Relaxed structures from a DFT study of the reaction O-HfBr3* + H2S → O-HfBr2(SH)* + HBr (co-reactant's ligand exchange; following O-H* + HfBr4 → O-HfBr3* + HBr; the grafted Hf is bonded to one O and one OH of the surface) on α-cristobalite SiO2(101) with 4.9 single silanols per nm²

They can include metastable forms and reference structures, such as a clean host or a free molecule. Learned potentials proposed many of the starting structures, and made any amorphous part.

A slab (Br3H17HfO64SSi32), relaxed in r2SCAN+rVV10 with the first 40 atoms held:
118
Lattice="12.8567 0 0 -2.0524 12.6918 0 0 0 27.5" pbc="T T F"
H 7.08 2.814 6
H 3.353 5.987 6
H -0.375 9.16 6
H 8.755 12.333 6
H 1.73 0.184 6.474
H 10.859 3.357 6.474
H 7.132 6.53 6.474
H 3.405 9.703 6.474
O 5.86 1.102 7.332
O 2.133 4.275 7.332
O 11.262 7.448 7.332
O 7.535 10.621 7.332
Si 6.589 2.542 7.355
Si 2.862 5.715 7.355
Si -0.866 8.888 7.355
Si 8.264 12.061 7.355
Si 2.254 0.295 7.843
O 9.267 0.518 7.773
Si 11.383 3.467 7.843
O 5.539 3.691 7.773
Si 7.656 6.64 7.843
O 1.812 6.864 7.773
Si 3.929 9.813 7.843
O 10.941 10.037 7.773
O 0 2.816 7.898
O 9.129 5.989 7.898
O 5.402 9.162 7.898
O 1.675 12.335 7.898
Si 5.232 0.017 8.345
O 2.383 1.84 8.29
Si 1.505 3.19 8.345
O 11.512 5.013 8.29
Si 10.634 6.363 8.345
O 7.785 8.186 8.29
Si 6.907 9.536 8.345
O 4.058 11.358 8.29
O 7.806 2.577 8.414
O 4.078 5.75 8.414
O 0.351 8.923 8.414
O 9.481 12.096 8.414
Si 1.644 8.062 8.844
Si 9.105 1.718 8.858
O 10.408 2.673 8.865
Si 5.377 4.895 8.856
O 6.683 5.846 8.864
O 2.951 9.014 8.867
Si 10.784 11.238 8.855
O -0.774 12.198 8.861
O 5.228 0.663 9.827
O 1.531 3.839 9.815
O 10.648 6.994 9.829
O 6.969 10.165 9.827
O 1.388 7.46 10.319
O 8.911 1.154 10.365
O 5.18 4.361 10.37
O 10.634 10.667 10.358
O 0.079 2.154 11.215
Si 0.854 3.575 11.248
O 5.519 8.475 11.209
Si 4.581 0.405 11.28
O 9.252 5.31 11.277
Si 10.011 6.744 11.288
Si 6.322 9.879 11.27
O 1.75 11.678 11.252
O -0.174 4.77 11.585
O 8.986 7.939 11.64
O 5.278 11.075 11.593
O 3.59 1.609 11.688
Si 1.926 7.643 11.828
Si 9.398 1.334 11.904
Si 5.665 4.559 11.904
Si -1.755 10.88 11.898
O 3.402 7.006 11.952
O 10.879 0.743 12.122
O 7.133 3.939 12.116
O 2.067 9.205 12.206
O -0.287 10.264 12.177
O 9.475 2.888 12.326
Si 4.902 7.478 12.325
O -1.64 12.448 12.268
O 5.781 0.382 12.371
Si 12.426 1.126 12.37
O 2.019 3.605 12.363
Si 8.677 4.291 12.406
O 5.764 6.11 12.356
O 11.193 6.778 12.391
O 7.45 9.889 12.419
Si 1.276 10.602 12.375
Si -0.371 5.881 12.75
Si 5.043 12.212 12.706
O 8.369 0.491 12.845
Si 3.338 2.777 12.788
O 0.931 6.851 12.833
Si 8.805 9.068 12.799
O 10.033 10.116 12.826
O 4.617 3.768 12.855
O 4.982 8.323 13.716
O -0.218 1.842 13.817
O 1.685 11.217 13.815
O 8.832 4.984 13.869
H 4.935 10.45 14.125
O 4.653 11.386 14.109
H 0.638 1.713 14.247
O 2.956 2.184 14.244
H 9.72 5.018 14.247
O -0.684 5.155 14.168
H -0.388 4.244 14.284
H 8.392 7.49 14.327
O 8.698 8.399 14.261
H 4.607 7.869 14.494
H 3.985 5.081 14.729
H 2.385 6.173 14.74
H 3.66 1.983 14.879
Hf 2.697 11.685 15.379
S 3.457 6.017 15.538
Br 5.825 1.286 15.65
Br 3.56 9.693 16.594
Br 0.748 12.199 16.832

A slab (Br3H17HfO64SSi32), relaxed in r2SCAN+rVV10 with the first 40 atoms held:
118
Lattice="12.8567 0 0 -2.0524 12.6918 0 0 0 27.5" pbc="T T F"
H 7.08 2.814 6
H 3.353 5.987 6
H -0.375 9.16 6
H 8.755 12.333 6
H 1.73 0.184 6.474
H 10.859 3.357 6.474
H 7.132 6.53 6.474
H 3.405 9.703 6.474
O 5.86 1.102 7.332
O 2.133 4.275 7.332
O 11.262 7.448 7.332
O 7.535 10.621 7.332
Si 6.589 2.542 7.355
Si 2.862 5.715 7.355
Si -0.866 8.888 7.355
Si 8.264 12.061 7.355
Si 2.254 0.295 7.843
O 9.267 0.518 7.773
Si 11.383 3.467 7.843
O 5.539 3.691 7.773
Si 7.656 6.64 7.843
O 1.812 6.864 7.773
Si 3.929 9.813 7.843
O 10.941 10.037 7.773
O 0 2.816 7.898
O 9.129 5.989 7.898
O 5.402 9.162 7.898
O 1.675 12.335 7.898
Si 5.232 0.017 8.345
O 2.383 1.84 8.29
Si 1.505 3.19 8.345
O 11.512 5.013 8.29
Si 10.634 6.363 8.345
O 7.785 8.186 8.29
Si 6.907 9.536 8.345
O 4.058 11.358 8.29
O 7.806 2.577 8.414
O 4.078 5.75 8.414
O 0.351 8.923 8.414
O 9.481 12.096 8.414
Si 5.377 4.893 8.85
Si 1.647 8.063 8.848
Si 9.105 1.718 8.857
O 10.406 2.674 8.865
O 6.68 5.847 8.865
O 2.951 9.019 8.865
Si 10.784 11.238 8.854
O -0.775 12.199 8.861
O 5.23 0.67 9.825
O 1.526 3.842 9.815
O 10.628 6.992 9.831
O 6.96 10.179 9.82
O 5.177 4.324 10.349
O 1.429 7.463 10.329
O 8.913 1.144 10.359
O 10.638 10.663 10.356
O 0.063 2.185 11.229
O 5.486 8.518 11.211
Si 4.582 0.433 11.281
Si 0.849 3.601 11.253
O 9.233 5.349 11.334
Si 10.002 6.777 11.303
Si 6.303 9.913 11.261
O 1.749 11.708 11.26
O -0.165 4.808 11.587
O 8.987 7.984 11.647
O 5.268 11.115 11.584
O 3.596 1.644 11.682
Si 1.949 7.662 11.847
Si 9.411 1.339 11.892
Si 5.675 4.541 11.873
Si -1.739 10.893 11.89
O 3.425 7.029 12.017
O 10.886 0.735 12.115
O 7.132 3.898 12.098
O 2.091 9.232 12.194
O -0.275 10.273 12.173
O -1.621 12.465 12.239
O 9.501 2.899 12.287
O 5.813 6.105 12.26
Si 4.948 7.468 12.32
O 5.779 0.418 12.377
Si 12.43 1.132 12.367
O 2.015 3.623 12.368
Si 8.669 4.277 12.412
O 11.196 6.818 12.39
O 7.439 9.934 12.403
Si 1.286 10.619 12.374
Si 5.043 12.249 12.703
O 8.374 0.52 12.846
Si 3.34 2.807 12.79
Si -0.367 5.921 12.753
O 0.929 6.891 12.835
Si 8.797 9.126 12.793
O 10.047 10.142 12.83
O 4.619 3.801 12.854
O 5.154 8.232 13.744
O -0.222 1.818 13.828
O 1.688 11.232 13.818
O 8.763 4.891 13.914
O 4.659 11.43 14.112
O 2.976 2.206 14.247
O -0.713 5.198 14.164
H 4.998 10.519 14.18
H 0.632 1.686 14.259
H -0.37 4.311 14.317
H 9.642 5.089 14.263
O 8.672 8.492 14.273
H 5.201 7.666 14.537
H 7.89 7.965 14.457
H 3.693 1.99 14.862
H 5.097 4.981 15.083
H 6.975 5.427 15.192
Hf 2.693 11.669 15.393
Br 5.788 1.282 15.706
S 5.854 5.78 15.856
Br 3.601 9.655 16.539
Br 0.743 12.116 16.864

A slab (Br3H17HfO64SSi32), relaxed in r2SCAN+rVV10 with the first 40 atoms held:
118
Lattice="12.8567 0 0 -2.0524 12.6918 0 0 0 27.5" pbc="T T F"
H 7.08 2.814 6
H 3.353 5.987 6
H -0.375 9.16 6
H 8.755 12.333 6
H 1.73 0.184 6.474
H 10.859 3.357 6.474
H 7.132 6.53 6.474
H 3.405 9.703 6.474
O 5.86 1.102 7.332
O 2.133 4.275 7.332
O 11.262 7.448 7.332
O 7.535 10.621 7.332
Si 6.589 2.542 7.355
Si 2.862 5.715 7.355
Si -0.866 8.888 7.355
Si 8.264 12.061 7.355
Si 2.254 0.295 7.843
O 9.267 0.518 7.773
Si 11.383 3.467 7.843
O 5.539 3.691 7.773
Si 7.656 6.64 7.843
O 1.812 6.864 7.773
Si 3.929 9.813 7.843
O 10.941 10.037 7.773
O 0 2.816 7.898
O 9.129 5.989 7.898
O 5.402 9.162 7.898
O 1.675 12.335 7.898
Si 5.232 0.017 8.345
O 2.383 1.84 8.29
Si 1.505 3.19 8.345
O 11.512 5.013 8.29
Si 10.634 6.363 8.345
O 7.785 8.186 8.29
Si 6.907 9.536 8.345
O 4.058 11.358 8.29
O 7.806 2.577 8.414
O 4.078 5.75 8.414
O 0.351 8.923 8.414
O 9.481 12.096 8.414
Si 1.645 8.063 8.843
Si 9.105 1.718 8.858
O 10.407 2.672 8.865
Si 5.378 4.896 8.856
O 6.682 5.847 8.864
O 2.952 9.016 8.866
Si 10.784 11.237 8.854
O -0.775 12.199 8.861
O 5.231 0.663 9.827
O 1.514 3.831 9.822
O 10.648 7.001 9.824
O 6.971 10.17 9.825
O 1.394 7.46 10.316
O 10.635 10.649 10.35
O 8.908 1.149 10.363
O 5.19 4.363 10.373
O 5.524 8.478 11.203
Si 4.579 0.411 11.279
O 0.07 2.166 11.253
Si 0.848 3.584 11.267
O 9.254 5.307 11.263
Si 10.003 6.746 11.278
Si 6.324 9.884 11.268
O 1.738 11.691 11.253
O -0.166 4.786 11.618
O 8.969 7.934 11.628
O 5.277 11.078 11.588
O 3.596 1.623 11.68
Si 1.931 7.653 11.825
Si 9.4 1.328 11.9
Si 5.673 4.567 11.907
Si -1.754 10.864 11.889
O 3.404 7.006 11.952
O 10.876 0.727 12.117
O 7.141 3.95 12.132
O 2.086 9.218 12.186
O -0.284 10.251 12.172
O -1.637 12.435 12.241
O 9.48 2.883 12.316
Si 4.904 7.484 12.319
O 5.776 0.38 12.374
Si 12.423 1.107 12.382
O 2.026 3.612 12.372
Si 8.693 4.29 12.402
O 5.768 6.119 12.358
O 11.178 6.793 12.385
O 7.45 9.897 12.419
Si 1.276 10.602 12.368
Si 5.042 12.213 12.702
O 8.366 0.493 12.844
Si 3.346 2.784 12.788
Si -0.375 5.919 12.761
O 0.923 6.885 12.827
Si 8.798 9.06 12.792
O 10.034 10.101 12.819
O 4.625 3.776 12.857
O 4.974 8.34 13.706
O 1.684 11.21 13.813
O -0.23 1.763 13.853
O 8.882 4.988 13.859
H 4.943 10.445 14.113
O 4.655 11.38 14.104
O 2.982 2.182 14.245
H 9.777 4.984 14.226
O -0.738 5.244 14.191
O 8.667 8.381 14.247
H 0.629 1.638 14.276
H 8.512 7.433 14.298
H -0.205 4.506 14.503
H 4.555 7.91 14.471
H 3.935 5.075 14.757
H 3.7 1.973 14.862
S 3.184 6.035 15.327
Hf 2.703 11.664 15.375
Br 5.825 1.265 15.667
H 3.832 5.924 16.498
Br 3.579 9.668 16.587
Br 0.76 12.16 16.843

A slab (Br3H17HfO64SSi32), relaxed in r2SCAN+rVV10 with the first 40 atoms held:
118
Lattice="12.8567 0 0 -2.0524 12.6918 0 0 0 27.5" pbc="T T F"
H 7.08 2.814 6
H 3.353 5.987 6
H -0.375 9.16 6
H 8.755 12.333 6
H 1.73 0.184 6.474
H 10.859 3.357 6.474
H 7.132 6.53 6.474
H 3.405 9.703 6.474
O 5.86 1.102 7.332
O 2.133 4.275 7.332
O 11.262 7.448 7.332
O 7.535 10.621 7.332
Si 6.589 2.542 7.355
Si 2.862 5.715 7.355
Si -0.866 8.888 7.355
Si 8.264 12.061 7.355
Si 2.254 0.294 7.843
O 9.266 0.518 7.774
Si 11.383 3.467 7.843
O 5.539 3.691 7.774
Si 7.656 6.64 7.843
O 1.812 6.864 7.774
Si 3.929 9.813 7.843
O 10.942 10.037 7.774
O 0 2.816 7.898
O 9.129 5.989 7.898
O 5.402 9.162 7.898
O 1.675 12.335 7.898
Si 5.232 0.017 8.345
O 2.383 1.84 8.29
Si 1.505 3.19 8.345
O 11.512 5.013 8.29
Si 10.634 6.363 8.345
O 7.785 8.186 8.29
Si 6.907 9.536 8.345
O 4.058 11.358 8.29
O 7.806 2.577 8.414
O 4.078 5.75 8.414
O 0.351 8.923 8.414
O 9.48 12.096 8.414
Si 1.646 8.064 8.847
Si 9.104 1.717 8.86
O 10.407 2.672 8.866
Si 5.377 4.894 8.857
O 6.682 5.845 8.864
O 2.953 9.016 8.866
Si 10.784 11.238 8.854
O -0.776 12.199 8.861
O 5.219 0.666 9.826
O 1.518 3.844 9.813
O 10.638 6.99 9.831
O 6.987 10.18 9.819
O 1.411 7.482 10.333
O 8.907 1.147 10.366
O 5.176 4.357 10.37
O 10.636 10.656 10.353
O 0.055 2.179 11.226
Si 0.841 3.595 11.249
O 5.551 8.448 11.153
Si 6.329 9.867 11.249
Si 4.573 0.41 11.28
O 9.253 5.3 11.291
Si 10.002 6.741 11.291
O 1.721 11.695 11.251
O -0.173 4.8 11.591
O 8.971 7.934 11.641
O 5.264 11.042 11.574
O 3.599 1.619 11.703
Si 9.388 1.316 11.908
Si 5.655 4.55 11.908
Si 1.925 7.678 11.853
Si 11.095 10.884 11.892
O 3.406 7.051 12.005
O 10.873 0.737 12.131
O 7.124 3.931 12.119
O 2.067 9.243 12.229
O -0.298 10.269 12.197
O -1.643 12.456 12.237
O 9.454 2.868 12.338
O 5.769 6.107 12.34
Si 4.93 7.482 12.294
O 5.785 0.348 12.355
Si 12.419 1.13 12.369
O 2.01 3.619 12.357
Si 8.669 4.278 12.414
O 11.18 6.796 12.395
O 7.441 9.885 12.413
Si 1.259 10.632 12.39
Si 5.037 12.175 12.692
O 8.367 0.448 12.842
Si 3.325 2.792 12.796
Si -0.374 5.913 12.755
O 0.916 6.89 12.836
Si 8.799 9.071 12.793
O 10.022 10.125 12.821
O 4.608 3.772 12.861
O 5.096 8.362 13.663
O -0.213 1.81 13.83
O 1.659 11.284 13.824
O 8.825 4.963 13.881
H 4.946 10.345 13.985
O 4.668 11.282 14.081
H 0.676 1.737 14.205
O 2.899 2.199 14.243
H 9.721 5.027 14.235
O -0.716 5.191 14.17
H -0.327 4.328 14.343
H 8.34 7.525 14.335
O 8.699 8.414 14.263
H 4.516 8.162 14.415
H 3.604 1.877 14.825
Hf 2.758 11.473 15.395
Br 5.733 1.209 15.49
Br 2.902 8.938 15.874
Br 0.967 11.943 17.067
S 4.746 11.308 17.423
H 4.482 12.433 18.107
H 4.105 10.518 18.299

A slab (Br2H16HfO64SSi32), relaxed in r2SCAN+rVV10 with the first 40 atoms held:
116
Lattice="12.8567 0 0 -2.0524 12.6918 0 0 0 27.5" pbc="T T F"
H 7.08 2.814 6
H 3.353 5.987 6
H -0.375 9.16 6
H 8.755 12.333 6
H 1.73 0.184 6.474
H 10.859 3.357 6.474
H 7.132 6.53 6.474
H 3.405 9.703 6.474
O 5.86 1.102 7.332
O 2.133 4.275 7.332
O 11.262 7.448 7.332
O 7.535 10.621 7.332
Si 6.589 2.542 7.355
Si 2.862 5.715 7.355
Si -0.866 8.888 7.355
Si 8.264 12.061 7.355
Si 2.254 0.295 7.843
O 9.267 0.518 7.773
Si 11.383 3.467 7.843
O 5.539 3.691 7.773
Si 7.656 6.64 7.843
O 1.812 6.864 7.773
Si 3.929 9.813 7.843
O 10.941 10.037 7.773
O 0 2.816 7.898
O 9.129 5.989 7.898
O 5.402 9.162 7.898
O 1.675 12.335 7.898
Si 5.232 0.017 8.345
O 2.383 1.84 8.29
Si 1.505 3.19 8.345
O 11.512 5.013 8.29
Si 10.634 6.363 8.345
O 7.785 8.186 8.29
Si 6.907 9.536 8.345
O 4.058 11.358 8.29
O 7.806 2.577 8.414
O 4.078 5.75 8.414
O 0.351 8.923 8.414
O 9.481 12.096 8.414
Si 1.645 8.062 8.845
Si 9.105 1.719 8.857
O 10.408 2.673 8.865
Si 5.378 4.896 8.855
O 6.682 5.848 8.863
O 2.951 9.016 8.867
Si 10.784 11.238 8.854
O -0.774 12.197 8.861
O 5.231 0.651 9.832
O 1.528 3.832 9.819
O 10.647 7.001 9.825
O 6.954 10.171 9.827
O 1.4 7.453 10.318
O 8.911 1.154 10.364
O 5.188 4.358 10.367
O 10.626 10.663 10.354
O 0.06 2.161 11.219
O 5.492 8.486 11.197
Si 4.565 0.421 11.282
Si 0.843 3.579 11.252
O 9.228 5.319 11.253
Si 9.993 6.75 11.275
Si 6.3 9.887 11.268
O 1.731 11.695 11.274
O -0.182 4.78 11.579
O 8.968 7.947 11.619
O 5.261 11.088 11.6
O 3.58 1.637 11.654
Si 1.91 7.644 11.837
Si 9.392 1.347 11.902
Si 5.657 4.562 11.906
Si 11.085 10.879 11.895
O 3.386 7.011 11.997
O 10.867 0.747 12.139
O 7.127 3.946 12.135
O 2.055 9.212 12.192
O -0.305 10.262 12.179
O 9.474 2.903 12.314
O 5.763 6.12 12.337
Si 4.896 7.48 12.318
O -1.655 12.448 12.26
O 5.758 0.405 12.387
Si 12.417 1.128 12.373
O 1.995 3.601 12.381
Si 8.674 4.304 12.398
O 11.164 6.779 12.388
O 7.429 9.894 12.417
Si 1.257 10.602 12.378
Si -0.393 5.889 12.745
Si 5.025 12.236 12.699
O 8.35 0.516 12.841
Si 3.33 2.785 12.783
O 4.603 3.778 12.844
O 0.895 6.87 12.828
Si 8.783 9.067 12.787
O 10.011 10.117 12.821
O 5.026 8.343 13.693
O -0.216 1.832 13.825
O 1.659 11.187 13.834
O 8.865 5.01 13.852
O 4.64 11.441 14.125
H 0.659 1.726 14.224
O 2.987 2.146 14.227
H 9.764 5.025 14.208
O -0.736 5.155 14.153
O 8.659 8.38 14.24
H 5.042 10.558 14.211
H -0.396 4.263 14.289
H 8.477 7.437 14.283
H 4.635 8.047 14.522
H 3.742 1.829 14.759
Hf 2.675 11.505 15.43
S 5.638 1.094 15.756
Br 3.724 9.481 16.505
H 4.917 1.327 16.865
Br 0.781 11.787 17.01

A slab (Br2H16HfO64SSi32), relaxed in r2SCAN+rVV10 with the first 40 atoms held:
116
Lattice="12.8567 0 0 -2.0524 12.6918 0 0 0 27.5" pbc="T T F"
H 7.08 2.814 6
H 3.353 5.987 6
H -0.375 9.16 6
H 8.755 12.333 6
H 1.73 0.184 6.474
H 10.859 3.357 6.474
H 7.132 6.53 6.474
H 3.405 9.703 6.474
O 5.86 1.102 7.332
O 2.133 4.275 7.332
O 11.262 7.448 7.332
O 7.535 10.621 7.332
Si 6.589 2.542 7.355
Si 2.862 5.715 7.355
Si -0.866 8.888 7.355
Si 8.264 12.061 7.355
Si 2.254 0.295 7.843
O 9.267 0.518 7.773
Si 11.383 3.467 7.843
O 5.539 3.691 7.773
Si 7.656 6.64 7.843
O 1.812 6.864 7.773
Si 3.929 9.813 7.843
O 10.941 10.037 7.773
O 0 2.816 7.898
O 9.129 5.989 7.898
O 5.402 9.162 7.898
O 1.675 12.335 7.898
Si 5.232 0.017 8.345
O 2.383 1.84 8.29
Si 1.505 3.19 8.345
O 11.512 5.013 8.29
Si 10.634 6.363 8.345
O 7.785 8.186 8.29
Si 6.907 9.536 8.345
O 4.058 11.358 8.29
O 7.806 2.577 8.414
O 4.078 5.75 8.414
O 0.351 8.923 8.414
O 9.481 12.096 8.414
Si 1.645 8.062 8.845
Si 9.105 1.718 8.858
O 10.408 2.672 8.865
Si 5.378 4.896 8.857
O 6.683 5.846 8.863
O 2.952 9.015 8.866
Si 10.783 11.238 8.853
O -0.775 12.198 8.861
O 5.229 0.658 9.83
O 1.527 3.831 9.821
O 10.645 6.997 9.827
O 6.973 10.168 9.825
O 1.398 7.458 10.32
O 8.906 1.151 10.363
O 5.184 4.371 10.374
O 10.626 10.66 10.352
O 0.061 2.159 11.224
O 5.516 8.467 11.188
O 1.729 11.685 11.249
Si 4.571 0.407 11.28
Si 0.849 3.573 11.256
O 9.247 5.306 11.268
Si 10.001 6.743 11.282
Si 6.315 9.875 11.259
O -0.17 4.777 11.592
O 8.971 7.935 11.632
O 5.268 11.071 11.575
O 3.59 1.618 11.682
Si 1.913 7.65 11.837
Si 9.39 1.331 11.902
Si 5.658 4.567 11.914
Si 11.089 10.874 11.892
O 3.39 7.017 11.989
O 10.868 0.736 12.123
O 7.128 3.95 12.128
O 2.062 9.215 12.199
O -0.302 10.255 12.172
O 9.466 2.885 12.324
Si 4.897 7.486 12.318
O -1.649 12.443 12.257
O 5.767 0.367 12.378
Si 12.415 1.119 12.369
O 2.006 3.588 12.38
Si 8.676 4.292 12.405
O 5.758 6.121 12.364
O 11.176 6.779 12.39
O 7.435 9.884 12.416
Si 1.258 10.605 12.369
Si 5.037 12.204 12.693
O 8.358 0.487 12.841
Si 3.341 2.779 12.795
Si -0.382 5.891 12.752
O 0.905 6.873 12.833
Si 8.791 9.064 12.792
O 10.018 10.114 12.82
O 4.612 3.773 12.853
O 5.007 8.377 13.681
O -0.229 1.814 13.827
O 1.657 11.22 13.813
O 8.851 4.989 13.864
H 4.939 10.396 14.016
O 4.671 11.337 14.086
H 0.63 1.684 14.249
O 2.987 2.159 14.248
H 9.747 5.029 14.223
O -0.722 5.166 14.165
H -0.375 4.279 14.311
H 8.398 7.476 14.312
O 8.682 8.393 14.253
H 4.513 8.165 14.487
H 3.716 1.97 14.859
Hf 2.734 11.578 15.364
Br 5.805 1.19 15.712
S 3.733 9.555 16.347
H 2.611 9.177 16.98
Br 0.875 11.819 16.996

A slab (Br2H16HfO64SSi32), relaxed in r2SCAN+rVV10 with the first 40 atoms held:
116
Lattice="12.8567 0 0 -2.0524 12.6918 0 0 0 27.5" pbc="T T F"
H 7.08 2.814 6
H 3.353 5.987 6
H -0.375 9.16 6
H 8.755 12.333 6
H 1.73 0.184 6.474
H 10.859 3.357 6.474
H 7.132 6.53 6.474
H 3.405 9.703 6.474
O 5.86 1.102 7.332
O 2.133 4.275 7.332
O 11.262 7.448 7.332
O 7.535 10.621 7.332
Si 6.589 2.542 7.355
Si 2.862 5.715 7.355
Si -0.866 8.888 7.355
Si 8.264 12.061 7.355
Si 2.254 0.294 7.843
O 9.266 0.518 7.774
Si 11.383 3.467 7.843
O 5.539 3.691 7.774
Si 7.656 6.64 7.843
O 1.812 6.864 7.774
Si 3.929 9.813 7.843
O 10.942 10.037 7.774
O 0 2.816 7.898
O 9.129 5.989 7.898
O 5.402 9.162 7.898
O 1.675 12.335 7.898
Si 5.232 0.017 8.345
O 2.383 1.84 8.29
Si 1.505 3.19 8.345
O 11.512 5.013 8.29
Si 10.634 6.363 8.345
O 7.785 8.186 8.29
Si 6.907 9.536 8.345
O 4.058 11.358 8.29
O 7.806 2.577 8.414
O 4.078 5.75 8.414
O 0.351 8.923 8.414
O 9.48 12.096 8.414
Si 1.646 8.062 8.845
Si 9.106 1.719 8.855
O 10.407 2.674 8.866
Si 5.377 4.894 8.855
O 6.681 5.847 8.864
O 2.951 9.017 8.866
Si 10.784 11.238 8.853
O -0.775 12.198 8.861
O 5.236 0.661 9.829
O 1.523 3.84 9.816
O 10.639 7.002 9.826
O 6.951 10.171 9.828
O 1.413 7.454 10.321
O 8.918 1.146 10.359
O 5.182 4.341 10.36
O 10.634 10.656 10.351
O 0.065 2.18 11.234
O 5.517 8.478 11.216
Si 4.571 0.424 11.278
Si 0.852 3.595 11.257
O 9.234 5.335 11.28
Si 10 6.764 11.286
Si 6.311 9.886 11.276
O 1.748 11.694 11.258
O -0.166 4.799 11.595
O 8.978 7.965 11.637
O 5.267 11.084 11.616
O 3.58 1.63 11.664
Si 1.932 7.651 11.837
Si 9.415 1.348 11.89
Si 5.671 4.536 11.894
Si -1.747 10.883 11.886
O 3.406 7.01 12.002
O 10.884 0.737 12.127
O 7.141 3.911 12.103
O 2.084 9.218 12.186
O -0.282 10.261 12.168
O -1.625 12.455 12.231
O 9.503 2.905 12.291
O 5.785 6.094 12.314
Si 4.921 7.457 12.325
O 5.769 0.409 12.381
Si 12.434 1.126 12.372
O 2.017 3.618 12.371
Si 8.679 4.292 12.396
O 11.18 6.8 12.387
O 7.445 9.911 12.419
Si 1.279 10.605 12.369
Si 5.04 12.249 12.694
O 8.364 0.532 12.836
Si 3.336 2.784 12.789
O 4.628 3.756 12.848
Si -0.378 5.915 12.754
O 0.915 6.89 12.834
Si 8.805 9.095 12.795
O 10.037 10.137 12.825
O 5.081 8.279 13.719
O -0.207 1.795 13.838
O 1.681 11.202 13.818
O 8.82 4.952 13.872
H 0.668 1.694 14.236
O 2.97 2.158 14.231
H 9.711 5.038 14.234
O -0.729 5.205 14.171
O 4.673 11.508 14.153
O 8.711 8.442 14.266
H 5.149 10.681 14.332
H -0.32 4.357 14.372
H 8.263 7.599 14.366
H 4.62 8.017 14.523
H 3.703 1.893 14.822
H 6.464 1.317 15.048
Hf 2.692 11.546 15.418
S 5.47 1.159 15.94
Br 3.767 9.536 16.497
Br 0.803 11.851 16.989

A slab (Br2H16HfO64SSi32), relaxed in r2SCAN+rVV10 with the first 40 atoms held:
116
Lattice="12.8567 0 0 -2.0524 12.6918 0 0 0 27.5" pbc="T T F"
H 7.08 2.814 6
H 3.353 5.987 6
H -0.375 9.16 6
H 8.755 12.333 6
H 1.73 0.184 6.474
H 10.859 3.357 6.474
H 7.132 6.53 6.474
H 3.405 9.703 6.474
O 5.86 1.102 7.332
O 2.133 4.275 7.332
O 11.262 7.448 7.332
O 7.535 10.621 7.332
Si 6.589 2.542 7.355
Si 2.862 5.715 7.355
Si -0.866 8.888 7.355
Si 8.264 12.061 7.355
Si 2.254 0.295 7.843
O 9.267 0.518 7.773
Si 11.383 3.467 7.843
O 5.539 3.691 7.773
Si 7.656 6.64 7.843
O 1.812 6.864 7.773
Si 3.929 9.813 7.843
O 10.941 10.037 7.773
O 0 2.816 7.898
O 9.129 5.989 7.898
O 5.402 9.162 7.898
O 1.675 12.335 7.898
Si 5.232 0.017 8.345
O 2.383 1.84 8.29
Si 1.505 3.19 8.345
O 11.512 5.013 8.29
Si 10.634 6.363 8.345
O 7.785 8.186 8.29
Si 6.907 9.536 8.345
O 4.058 11.358 8.29
O 7.806 2.577 8.414
O 4.078 5.75 8.414
O 0.351 8.923 8.414
O 9.481 12.096 8.414
Si 1.644 8.062 8.844
Si 9.105 1.718 8.857
O 10.408 2.672 8.865
Si 5.378 4.896 8.858
O 6.683 5.847 8.863
O 2.952 9.015 8.867
Si 10.784 11.238 8.854
O -0.775 12.198 8.861
O 5.227 0.657 9.83
O 1.527 3.83 9.821
O 10.646 7.001 9.825
O 6.972 10.167 9.825
O 1.392 7.451 10.314
O 8.905 1.152 10.363
O 5.187 4.377 10.378
O 10.63 10.662 10.354
O 0.063 2.16 11.226
O 5.511 8.474 11.197
Si 4.571 0.412 11.281
Si 0.85 3.575 11.257
O 9.244 5.31 11.26
Si 9.999 6.746 11.278
Si 6.313 9.881 11.261
O 1.729 11.691 11.259
O -0.171 4.778 11.592
O 8.968 7.938 11.629
O 5.27 11.082 11.572
O 3.59 1.625 11.679
Si 1.909 7.645 11.83
Si 9.39 1.336 11.901
Si 5.658 4.575 11.918
Si 11.091 10.875 11.896
O 3.386 7.011 11.981
O 10.868 0.739 12.123
O 7.129 3.962 12.138
O 2.062 9.212 12.182
O -0.299 10.259 12.181
O 9.467 2.891 12.32
Si 4.887 7.49 12.321
O -1.651 12.444 12.261
O 5.769 0.379 12.377
Si 12.415 1.121 12.372
O 2.007 3.592 12.381
Si 8.68 4.3 12.404
O 5.754 6.129 12.371
O 11.173 6.782 12.387
O 7.434 9.889 12.418
Si 1.263 10.602 12.372
Si 5.037 12.213 12.692
O 8.358 0.495 12.842
Si 3.342 2.782 12.795
Si -0.386 5.893 12.75
O 0.902 6.874 12.831
Si 8.788 9.063 12.791
O 10.017 10.112 12.821
O 4.613 3.777 12.855
O 4.972 8.383 13.688
O -0.233 1.818 13.829
O 1.681 11.192 13.819
O 8.871 5 13.859
H 4.909 10.398 14.001
O 4.675 11.347 14.083
O 2.991 2.155 14.246
H 9.769 5.024 14.215
O -0.737 5.172 14.164
O 8.667 8.387 14.249
H 0.622 1.682 14.257
H -0.371 4.296 14.326
H 8.452 7.45 14.301
H 4.448 8.173 14.474
H 3.715 1.964 14.86
Hf 2.733 11.561 15.384
Br 5.808 1.165 15.747
S 3.616 9.513 16.429
H 4.903 9.906 16.358
Br 0.816 11.823 16.939
